Relaxed structures from a DFT study of these cases:
- the etch step (*Si)2(*SiH)GeH + H2O2(g) → (*Si)(*SiH)GeH(OH) + *Si(OH) (H2O2 breaking the Ge-Si back bond; Ge in place of the reacting Si atom) on Si(100)-(2×1), with one H on each dimer atom
- the etch step H2O2(g) → H2O (near the surface, with no covalent bond to it) + O (on its neighbour Si and a further Si), with the surface's Si-Si parted (the first reaction of H2O2 near the Ge-Si back bond of (*Si)2(*SiH)GeH; Ge in place of the reacting Si atom) on Si(100)-(2×1), with one H on each dimer atom

They can include metastable forms and reference structures, such as a clean host or a free molecule. Learned potentials proposed many of the starting structures, and made any amorphous part.

A slab (GeH26O2Si55), relaxed in r2SCAN+rVV10 with the first 32 atoms held:
84
Lattice="10.8715 0 0 0 10.8715 0 0 0 25" pbc="T T F"
H 0.806 0.806 6.005
H 6.239 0.804 6
H 1.912 1.912 6.005
H 7.35 1.914 6
H 3.524 3.524 6.005
H 8.957 3.522 6
H 4.63 4.63 6.005
H 10.068 4.632 6
H 0.804 6.239 6
H 6.242 6.242 6.005
H 7.348 7.348 6.005
H 1.914 7.35 6
H 3.522 8.957 6
H 8.959 8.959 6.005
H 4.632 10.068 6
H 10.066 10.066 6.005
Si 0 0 6.928
Si 5.436 0 6.928
Si 2.718 2.718 6.928
Si 8.154 2.718 6.928
Si 0 5.436 6.928
Si 5.436 5.436 6.928
Si 2.718 8.154 6.928
Si 8.154 8.154 6.928
Si 4.077 1.359 8.287
Si 9.513 1.359 8.287
Si 1.359 4.077 8.287
Si 6.795 4.077 8.287
Si 4.077 6.795 8.287
Si 9.513 6.795 8.287
Si 1.359 9.513 8.287
Si 6.795 9.513 8.287
Si 8.129 0.024 9.643
Si 5.456 2.697 9.645
Si 10.851 2.741 9.643
Si 8.18 5.412 9.642
Si 2.694 5.458 9.644
Si 0.023 8.129 9.644
Si 5.414 8.175 9.642
Si 2.74 10.85 9.642
Si 1.362 1.361 10.92
Si 4.072 4.076 10.922
Si 6.798 6.793 10.915
Si 9.512 9.512 10.915
Si 6.794 1.362 11.083
Si 9.518 4.079 11.083
Si 1.355 6.789 11.086
Si 4.076 9.512 11.078
Si 10.87 0.001 12.228
Si 2.709 2.725 12.246
Si 5.439 5.434 12.23
Si 8.152 8.155 12.232
Si 5.432 0.001 12.478
Si 8.159 2.722 12.481
Si 10.87 5.434 12.497
Si 2.715 8.154 12.478
Si 9.59 1.284 13.72
Si 3.998 1.43 13.723
Si 1.41 3.986 13.748
Si 6.728 4.157 13.722
Si 4.169 6.739 13.709
Si 9.425 6.868 13.73
Si 6.868 9.443 13.717
Si 1.286 9.592 13.718
Si 2.208 0.505 14.946
Si 4.967 3.192 14.943
Si 5.942 7.66 14.939
Si 10.351 8.68 14.921
Si 8.648 10.378 14.936
Si 0.495 2.197 14.964
Ge 3.244 4.923 14.961
Si 7.634 5.95 14.955
H 2.59 0.111 16.335
H 5.346 2.816 16.336
O 0.018 5.443 16.332
H 5.549 8.039 16.329
H 10.725 8.321 16.331
H 8.279 10.746 16.335
H 0.114 2.553 16.359
H 2.933 5.336 16.418
H 7.987 5.581 16.355
H 10.734 6.383 16.518
H 1.476 4.925 17.404
O 0.529 4.991 17.611

A slab (GeH26O2Si55), relaxed in r2SCAN+rVV10 with the first 32 atoms held:
84
Lattice="10.8715 0 0 0 10.8715 0 0 0 25" pbc="T T F"
H 0.806 0.806 6.005
H 6.239 0.804 6
H 1.912 1.912 6.005
H 7.35 1.914 6
H 3.524 3.524 6.005
H 8.957 3.522 6
H 4.63 4.63 6.005
H 10.068 4.632 6
H 0.804 6.239 6
H 6.242 6.242 6.005
H 7.348 7.348 6.005
H 1.914 7.35 6
H 3.522 8.957 6
H 8.959 8.959 6.005
H 4.632 10.068 6
H 10.066 10.066 6.005
Si 0 0 6.928
Si 5.436 0 6.928
Si 2.718 2.718 6.928
Si 8.154 2.718 6.928
Si 0 5.436 6.928
Si 5.436 5.436 6.928
Si 2.718 8.154 6.928
Si 8.154 8.154 6.928
Si 4.077 1.359 8.287
Si 9.513 1.359 8.287
Si 1.359 4.077 8.287
Si 6.795 4.077 8.287
Si 4.077 6.795 8.287
Si 9.513 6.795 8.287
Si 1.359 9.513 8.287
Si 6.795 9.513 8.287
Si 8.13 0.023 9.641
Si 5.456 2.698 9.643
Si 10.852 2.745 9.641
Si 8.18 5.416 9.641
Si 2.694 5.459 9.648
Si 0.025 8.128 9.647
Si 5.411 8.172 9.643
Si 2.739 10.844 9.641
Si 1.361 1.36 10.913
Si 4.077 4.08 10.925
Si 6.795 6.792 10.918
Si 9.511 9.512 10.915
Si 6.792 1.36 11.077
Si 9.532 4.097 11.079
Si 1.361 6.795 11.095
Si 4.057 9.491 11.08
Si 10.867 0.008 12.225
Si 2.719 2.713 12.237
Si 5.435 5.442 12.243
Si 8.151 8.155 12.233
Si 8.167 2.738 12.449
Si 0.012 5.448 12.515
Si 2.708 8.141 12.518
Si 5.419 10.852 12.45
Si 9.58 1.309 13.693
Si 4.006 1.403 13.703
Si 1.446 3.986 13.744
Si 6.746 4.151 13.703
Si 9.43 6.892 13.748
Si 6.845 9.44 13.7
Si 1.254 9.596 13.732
Si 4.168 6.714 13.758
Si 2.204 0.508 14.936
Si 0.494 2.203 14.939
Si 5.019 3.131 14.912
Si 7.642 5.945 14.947
Si 10.281 8.744 14.942
Si 8.594 10.432 14.896
Ge 3.308 4.848 14.996
Si 5.949 7.659 14.955
O 1.382 6.879 15.738
H 2.573 0.12 16.335
H 0.112 2.574 16.336
H 5.417 2.732 16.296
H 8.023 5.56 16.34
H 8.215 10.817 16.289
H 1.074 6.28 16.434
H 5.587 8.045 16.35
H 10.543 8.542 16.402
H 3.04 5.094 16.488
O 2.258 7.755 16.483
H 1.686 8.539 16.576

A slab (GeH26O2Si55), relaxed in r2SCAN+rVV10 with the first 32 atoms held:
84
Lattice="10.8715 0 0 0 10.8715 0 0 0 25" pbc="T T F"
H 0.806 0.806 6.005
H 6.239 0.804 6
H 1.912 1.912 6.005
H 7.35 1.914 6
H 3.524 3.524 6.005
H 8.957 3.522 6
H 4.63 4.63 6.005
H 10.068 4.632 6
H 0.804 6.239 6
H 6.242 6.242 6.005
H 7.348 7.348 6.005
H 1.914 7.35 6
H 3.522 8.957 6
H 8.959 8.959 6.005
H 4.632 10.068 6
H 10.066 10.066 6.005
Si 0 0 6.928
Si 5.436 0 6.928
Si 2.718 2.718 6.928
Si 8.154 2.718 6.928
Si 0 5.436 6.928
Si 5.436 5.436 6.928
Si 2.718 8.154 6.928
Si 8.154 8.154 6.928
Si 4.077 1.359 8.287
Si 9.513 1.359 8.287
Si 1.359 4.077 8.287
Si 6.795 4.077 8.287
Si 4.077 6.795 8.287
Si 9.513 6.795 8.287
Si 1.359 9.513 8.287
Si 6.795 9.513 8.287
Si 8.13 0.024 9.643
Si 5.456 2.697 9.645
Si 10.85 2.741 9.644
Si 8.178 5.412 9.642
Si 2.694 5.458 9.644
Si 0.024 8.128 9.644
Si 5.413 8.176 9.643
Si 2.741 10.849 9.642
Si 1.362 1.36 10.918
Si 4.072 4.076 10.923
Si 6.796 6.793 10.916
Si 9.513 9.511 10.914
Si 6.794 1.361 11.082
Si 9.517 4.081 11.083
Si 1.357 6.79 11.088
Si 4.076 9.512 11.08
Si -0.001 -0.001 12.228
Si 2.71 2.722 12.243
Si 5.434 5.438 12.233
Si 8.154 8.153 12.231
Si 5.432 0.002 12.478
Si 8.159 2.721 12.478
Si 0.003 5.432 12.498
Si 2.718 8.152 12.482
Si 9.591 1.285 13.718
Si 4.001 1.433 13.725
Si 1.422 3.988 13.745
Si 6.718 4.147 13.72
Si 4.161 6.728 13.723
Si 9.438 6.875 13.73
Si 6.872 9.444 13.715
Si 1.285 9.591 13.719
Si 2.212 0.502 14.943
Si 7.626 5.957 14.925
Si 5.938 7.668 14.939
Si 10.352 8.681 14.928
Si 8.651 10.38 14.934
Si 0.502 2.196 14.955
Si 4.953 3.201 14.952
Ge 3.225 4.93 14.997
H 2.589 0.113 16.335
H 5.352 2.809 16.335
O 0.013 5.487 16.314
H 7.992 5.583 16.333
H 5.573 8.036 16.339
H 10.722 8.357 16.344
H 8.278 10.75 16.331
H 0.118 2.54 16.353
H 2.854 5.323 16.428
H 9.937 5.366 16.484
H 0.499 6.948 17.398
O 0.459 5.999 17.594

A slab (GeH26O2Si55), relaxed in r2SCAN+rVV10 with the first 32 atoms held:
84
Lattice="10.8715 0 0 0 10.8715 0 0 0 25" pbc="T T F"
H 0.806 0.806 6.005
H 6.239 0.804 6
H 1.912 1.912 6.005
H 7.35 1.914 6
H 3.524 3.524 6.005
H 8.957 3.522 6
H 4.63 4.63 6.005
H 10.068 4.632 6
H 0.804 6.239 6
H 6.242 6.242 6.005
H 7.348 7.348 6.005
H 1.914 7.35 6
H 3.522 8.957 6
H 8.959 8.959 6.005
H 4.632 10.068 6
H 10.066 10.066 6.005
Si 0 0 6.928
Si 5.436 0 6.928
Si 2.718 2.718 6.928
Si 8.154 2.718 6.928
Si 0 5.436 6.928
Si 5.436 5.436 6.928
Si 2.718 8.154 6.928
Si 8.154 8.154 6.928
Si 4.077 1.359 8.287
Si 9.513 1.359 8.287
Si 1.359 4.077 8.287
Si 6.795 4.077 8.287
Si 4.077 6.795 8.287
Si 9.513 6.795 8.287
Si 1.359 9.513 8.287
Si 6.795 9.513 8.287
Si 8.13 0.024 9.642
Si 5.456 2.698 9.645
Si 10.85 2.74 9.644
Si 8.179 5.412 9.642
Si 2.694 5.458 9.644
Si 0.025 8.128 9.643
Si 5.413 8.176 9.643
Si 2.741 10.849 9.643
Si 1.363 1.361 10.919
Si 4.072 4.077 10.923
Si 6.796 6.793 10.917
Si 9.513 9.511 10.913
Si 6.794 1.361 11.081
Si 9.518 4.081 11.083
Si 1.357 6.789 11.087
Si 4.075 9.511 11.081
Si 2.709 2.725 12.245
Si 5.434 5.438 12.233
Si 8.152 8.157 12.231
Si 0.002 10.868 12.227
Si 5.433 0.002 12.478
Si 8.158 2.722 12.477
Si -0.001 5.434 12.497
Si 2.716 8.152 12.482
Si 9.583 1.277 13.712
Si 4.002 1.435 13.722
Si 1.421 3.996 13.748
Si 6.719 4.148 13.721
Si 4.161 6.73 13.72
Si 9.439 6.881 13.726
Si 6.872 9.446 13.717
Si 1.279 9.584 13.721
Si 2.217 0.494 14.938
Si 0.507 2.184 14.928
Si 7.628 5.959 14.922
Si 5.936 7.668 14.938
Si 8.657 10.371 14.938
Si 4.954 3.201 14.951
Ge 3.229 4.934 14.999
Si 10.36 8.672 14.951
H 2.585 0.121 16.336
H 0.113 2.492 16.342
H 5.352 2.808 16.335
O 10.865 5.404 16.321
H 7.991 5.587 16.331
H 5.566 8.036 16.337
H 10.729 8.316 16.35
H 8.275 10.759 16.329
H 2.862 5.326 16.432
H 9.925 5.578 16.491
H 0.472 3.926 17.383
O 0.41 4.87 17.602

A slab (GeH26O2Si55), relaxed in r2SCAN+rVV10 with the first 32 atoms held:
84
Lattice="10.8715 0 0 0 10.8715 0 0 0 25" pbc="T T F"
H 0.806 0.806 6.005
H 6.239 0.804 6
H 1.912 1.912 6.005
H 7.35 1.914 6
H 3.524 3.524 6.005
H 8.957 3.522 6
H 4.63 4.63 6.005
H 10.068 4.632 6
H 0.804 6.239 6
H 6.242 6.242 6.005
H 7.348 7.348 6.005
H 1.914 7.35 6
H 3.522 8.957 6
H 8.959 8.959 6.005
H 4.632 10.068 6
H 10.066 10.066 6.005
Si 0 0 6.928
Si 5.436 0 6.928
Si 2.718 2.718 6.928
Si 8.154 2.718 6.928
Si 0 5.436 6.928
Si 5.436 5.436 6.928
Si 2.718 8.154 6.928
Si 8.154 8.154 6.928
Si 4.077 1.359 8.287
Si 9.513 1.359 8.287
Si 1.359 4.077 8.287
Si 6.795 4.077 8.287
Si 4.077 6.795 8.287
Si 9.513 6.795 8.287
Si 1.359 9.513 8.287
Si 6.795 9.513 8.287
Si 8.13 0.023 9.643
Si 5.457 2.696 9.644
Si 10.849 2.742 9.644
Si 8.177 5.413 9.642
Si 2.693 5.459 9.644
Si 0.023 8.129 9.644
Si 5.414 8.175 9.644
Si 2.741 10.848 9.641
Si 1.361 1.359 10.916
Si 4.075 4.079 10.92
Si 6.8 6.796 10.919
Si 9.511 9.51 10.916
Si 6.795 1.361 11.082
Si 9.515 4.081 11.083
Si 1.355 6.79 11.087
Si 4.077 9.512 11.08
Si 0 -0.001 12.227
Si 2.716 2.719 12.236
Si 5.438 5.437 12.232
Si 8.161 8.149 12.239
Si 8.154 2.725 12.481
Si 10.863 5.44 12.497
Si 2.713 8.155 12.479
Si 5.437 10.869 12.479
Si 9.581 1.278 13.715
Si 4.002 1.429 13.721
Si 1.414 3.985 13.727
Si 6.726 4.162 13.727
Si 4.17 6.743 13.713
Si 9.432 6.872 13.749
Si 6.874 9.439 13.72
Si 1.275 9.585 13.72
Si 2.215 0.493 14.937
Si 0.507 2.185 14.929
Si 4.965 3.191 14.945
Si 5.948 7.658 14.945
Si 8.657 10.369 14.94
Ge 3.242 4.922 14.959
Si 7.642 5.949 14.964
Si 10.36 8.67 14.954
H 2.586 0.121 16.335
H 0.136 2.512 16.343
H 5.339 2.816 16.34
O 10.834 5.408 16.31
H 5.55 8.042 16.332
H 8.278 10.759 16.331
H 2.86 5.316 16.406
H 7.998 5.568 16.359
H 10.743 8.33 16.354
H 0.904 5.563 16.492
H 10.35 3.935 17.374
O 10.391 4.881 17.584

A slab (GeH26O2Si55), relaxed in r2SCAN+rVV10 with the first 32 atoms held:
84
Lattice="10.8715 0 0 0 10.8715 0 0 0 25" pbc="T T F"
H 0.806 0.806 6.005
H 6.239 0.804 6
H 1.912 1.912 6.005
H 7.35 1.914 6
H 3.524 3.524 6.005
H 8.957 3.522 6
H 4.63 4.63 6.005
H 10.068 4.632 6
H 0.804 6.239 6
H 6.242 6.242 6.005
H 7.348 7.348 6.005
H 1.914 7.35 6
H 3.522 8.957 6
H 8.959 8.959 6.005
H 4.632 10.068 6
H 10.066 10.066 6.005
Si 0 0 6.928
Si 5.436 0 6.928
Si 2.718 2.718 6.928
Si 8.154 2.718 6.928
Si 0 5.436 6.928
Si 5.436 5.436 6.928
Si 2.718 8.154 6.928
Si 8.154 8.154 6.928
Si 4.077 1.359 8.287
Si 9.513 1.359 8.287
Si 1.359 4.077 8.287
Si 6.795 4.077 8.287
Si 4.077 6.795 8.287
Si 9.513 6.795 8.287
Si 1.359 9.513 8.287
Si 6.795 9.513 8.287
Si 8.13 0.025 9.643
Si 5.457 2.698 9.645
Si 10.848 2.741 9.643
Si 8.175 5.413 9.642
Si 2.696 5.459 9.645
Si 0.025 8.13 9.644
Si 5.413 8.175 9.643
Si 2.742 10.846 9.641
Si 1.36 1.356 10.913
Si 4.078 4.081 10.924
Si 6.794 6.793 10.92
Si 9.512 9.512 10.914
Si 6.793 1.362 11.084
Si 9.51 4.077 11.08
Si 1.362 6.794 11.087
Si 4.077 9.511 11.082
Si 0 -0.001 12.229
Si 2.715 2.716 12.229
Si 5.435 5.441 12.246
Si 8.154 8.155 12.229
Si 8.152 2.722 12.486
Si 10.866 5.437 12.48
Si 2.722 8.155 12.49
Si 5.437 10.867 12.481
Si 9.584 1.278 13.719
Si 3.995 1.425 13.718
Si 1.414 3.985 13.711
Si 6.727 4.162 13.737
Si 4.172 6.74 13.74
Si 9.431 6.87 13.721
Si 6.871 9.433 13.723
Si 1.279 9.588 13.723
Si 2.204 0.507 14.942
Si 0.496 2.205 14.939
Si 4.94 3.202 14.932
Si 10.361 8.658 14.939
Si 8.659 10.363 14.936
Ge 3.207 4.933 14.977
Si 7.654 5.951 14.964
Si 5.957 7.658 14.969
H 2.585 0.131 16.337
H 0.121 2.589 16.333
H 5.315 2.794 16.327
H 8.076 5.566 16.34
H 5.58 8.075 16.349
H 10.739 8.283 16.334
H 8.285 10.749 16.329
H 2.793 5.297 16.408
O 5.379 5.448 17.447
H 5.493 4.491 17.542
O 6.333 5.935 18.43
H 5.727 6.362 19.049

A slab (GeH26O2Si55), relaxed in r2SCAN+rVV10 with the first 32 atoms held:
84
Lattice="10.8715 0 0 0 10.8715 0 0 0 25" pbc="T T F"
H 0.806 0.806 6.005
H 6.239 0.804 6
H 1.912 1.912 6.005
H 7.35 1.914 6
H 3.524 3.524 6.005
H 8.957 3.522 6
H 4.63 4.63 6.005
H 10.068 4.632 6
H 0.804 6.239 6
H 6.242 6.242 6.005
H 7.348 7.348 6.005
H 1.914 7.35 6
H 3.522 8.957 6
H 8.959 8.959 6.005
H 4.632 10.068 6
H 10.066 10.066 6.005
Si 0 0 6.928
Si 5.436 0 6.928
Si 2.718 2.718 6.928
Si 8.154 2.718 6.928
Si 0 5.436 6.928
Si 5.436 5.436 6.928
Si 2.718 8.154 6.928
Si 8.154 8.154 6.928
Si 4.077 1.359 8.287
Si 9.513 1.359 8.287
Si 1.359 4.077 8.287
Si 6.795 4.077 8.287
Si 4.077 6.795 8.287
Si 9.513 6.795 8.287
Si 1.359 9.513 8.287
Si 6.795 9.513 8.287
Si 8.131 0.023 9.644
Si 5.457 2.697 9.644
Si 10.85 2.74 9.643
Si 8.177 5.412 9.642
Si 2.694 5.461 9.644
Si 0.024 8.131 9.644
Si 5.412 8.175 9.643
Si 2.741 10.847 9.642
Si 1.359 1.355 10.918
Si 4.076 4.08 10.919
Si 6.796 6.794 10.917
Si 9.517 9.515 10.918
Si 6.792 1.359 11.082
Si 9.514 4.077 11.08
Si 1.362 6.799 11.087
Si 4.072 9.508 11.083
Si 2.717 2.717 12.23
Si 5.436 5.439 12.237
Si 8.156 8.154 12.228
Si 0.007 10.866 12.239
Si 8.157 2.717 12.479
Si 10.868 5.441 12.481
Si 2.712 8.161 12.498
Si 5.43 10.869 12.478
Si 9.584 1.278 13.72
Si 3.994 1.427 13.721
Si 1.412 3.985 13.713
Si 6.724 4.15 13.721
Si 4.162 6.734 13.729
Si 9.44 6.88 13.725
Si 6.877 9.445 13.714
Si 1.279 9.59 13.75
Si 0.493 2.209 14.942
Si 4.961 3.185 14.941
Si 7.659 5.936 14.941
Si 5.968 7.647 14.926
Si 8.658 10.365 14.943
Si 2.204 0.517 14.957
Ge 3.232 4.91 14.961
Si 10.36 8.663 14.961
H 0.115 2.602 16.332
H 5.338 2.809 16.336
H 8.026 5.568 16.341
H 5.6 8.031 16.331
O 2.697 8.164 16.324
H 8.264 10.751 16.33
H 2.589 0.179 16.356
H 2.846 5.239 16.419
H 10.713 8.281 16.357
H 3.638 8.316 16.505
H 2.216 6.683 17.376
O 2.258 7.628 17.595

A slab (GeH26O2Si55), relaxed in r2SCAN+rVV10 with the first 32 atoms held:
84
Lattice="10.8715 0 0 0 10.8715 0 0 0 25" pbc="T T F"
H 0.806 0.806 6.005
H 6.239 0.804 6
H 1.912 1.912 6.005
H 7.35 1.914 6
H 3.524 3.524 6.005
H 8.957 3.522 6
H 4.63 4.63 6.005
H 10.068 4.632 6
H 0.804 6.239 6
H 6.242 6.242 6.005
H 7.348 7.348 6.005
H 1.914 7.35 6
H 3.522 8.957 6
H 8.959 8.959 6.005
H 4.632 10.068 6
H 10.066 10.066 6.005
Si 0 0 6.928
Si 5.436 0 6.928
Si 2.718 2.718 6.928
Si 8.154 2.718 6.928
Si 0 5.436 6.928
Si 5.436 5.436 6.928
Si 2.718 8.154 6.928
Si 8.154 8.154 6.928
Si 4.077 1.359 8.287
Si 9.513 1.359 8.287
Si 1.359 4.077 8.287
Si 6.795 4.077 8.287
Si 4.077 6.795 8.287
Si 9.513 6.795 8.287
Si 1.359 9.513 8.287
Si 6.795 9.513 8.287
Si 8.132 0.024 9.637
Si 0.001 2.723 9.629
Si 5.452 2.704 9.649
Si 8.135 5.431 9.614
Si 2.704 5.458 9.646
Si 0.044 8.123 9.64
Si 5.405 8.175 9.653
Si 2.74 10.852 9.681
Si 4.09 4.099 10.943
Si 6.778 6.797 10.94
Si 9.54 9.522 10.89
Si 1.399 1.413 10.98
Si 9.458 4.048 10.962
Si 6.779 1.349 11.072
Si 1.369 6.776 11.092
Si 4.06 9.466 11.13
Si 8.162 8.186 12.197
Si 0.044 10.854 12.222
Si 2.722 2.843 12.344
Si 5.455 5.415 12.297
Si 10.749 5.415 12.324
Si 8.2 2.686 12.422
Si 5.41 0.01 12.482
Si 2.733 8.066 12.587
Si 9.459 6.89 13.647
Si 9.606 1.249 13.687
Si 1.174 4.063 13.71
Si 6.84 4.123 13.695
Si 6.91 9.491 13.682
Si 1.312 9.584 13.744
Si 4.005 1.467 13.754
Si 4.251 6.668 13.887
O 1.574 5.317 14.705
Si 0.464 2.188 14.945
Si 7.73 5.957 14.908
Si 6.072 7.71 14.914
Si 10.378 8.647 14.917
Si 8.687 10.362 14.924
Si 2.207 0.528 14.963
Si 5.285 2.976 15.023
H 1.825 5.116 15.642
Ge 4.285 5.033 15.752
H 5.923 2.344 16.217
H 0.038 2.554 16.329
H 8.136 5.588 16.297
H 5.737 8.089 16.32
H 10.724 8.232 16.309
H 8.299 10.75 16.313
H 2.572 0.156 16.363
O 2.817 4.736 16.825
H 5.262 5.614 16.802
H 2.862 5.278 17.618

A slab (GeH26O2Si55), relaxed in r2SCAN+rVV10 with the first 32 atoms held:
84
Lattice="10.8715 0 0 0 10.8715 0 0 0 25" pbc="T T F"
H 0.806 0.806 6.005
H 6.239 0.804 6
H 1.912 1.912 6.005
H 7.35 1.914 6
H 3.524 3.524 6.005
H 8.957 3.522 6
H 4.63 4.63 6.005
H 10.068 4.632 6
H 0.804 6.239 6
H 6.242 6.242 6.005
H 7.348 7.348 6.005
H 1.914 7.35 6
H 3.522 8.957 6
H 8.959 8.959 6.005
H 4.632 10.068 6
H 10.066 10.066 6.005
Si 0 0 6.928
Si 5.436 0 6.928
Si 2.718 2.718 6.928
Si 8.154 2.718 6.928
Si 0 5.436 6.928
Si 5.436 5.436 6.928
Si 2.718 8.154 6.928
Si 8.154 8.154 6.928
Si 4.077 1.359 8.287
Si 9.513 1.359 8.287
Si 1.359 4.077 8.287
Si 6.795 4.077 8.287
Si 4.077 6.795 8.287
Si 9.513 6.795 8.287
Si 1.359 9.513 8.287
Si 6.795 9.513 8.287
Si 8.132 0.024 9.637
Si 0 2.723 9.629
Si 5.453 2.704 9.648
Si 8.133 5.431 9.614
Si 2.705 5.458 9.645
Si 0.044 8.124 9.64
Si 5.405 8.175 9.653
Si 2.741 10.851 9.681
Si 4.091 4.1 10.942
Si 6.777 6.798 10.942
Si 9.54 9.523 10.89
Si 1.399 1.413 10.979
Si 9.456 4.048 10.961
Si 6.779 1.349 11.072
Si 1.369 6.776 11.091
Si 4.06 9.463 11.131
Si 8.162 8.186 12.197
Si 0.044 10.855 12.223
Si 2.723 2.843 12.34
Si 5.454 5.415 12.301
Si 10.747 5.417 12.321
Si 8.199 2.688 12.424
Si 5.411 0.009 12.48
Si 2.733 8.063 12.591
Si 9.46 6.891 13.647
Si 9.605 1.25 13.687
Si 4.007 1.466 13.749
Si 1.178 4.069 13.701
Si 6.839 4.125 13.7
Si 6.912 9.493 13.681
Si 1.31 9.581 13.745
Si 4.254 6.669 13.894
O 1.576 5.326 14.692
Si 0.47 2.191 14.936
Si 7.732 5.96 14.91
Si 6.076 7.715 14.918
Si 10.377 8.645 14.922
Si 8.688 10.362 14.925
Si 2.208 0.527 14.957
Si 5.279 2.974 15.024
H 1.831 5.12 15.628
Ge 4.3 5.045 15.759
H 5.923 2.333 16.212
H 0.055 2.558 16.325
H 8.142 5.591 16.297
H 5.742 8.095 16.323
H 10.724 8.232 16.313
H 8.298 10.752 16.313
H 2.574 0.166 16.36
O 2.819 4.916 16.844
H 5.332 5.598 16.768
H 2.837 4.114 17.374
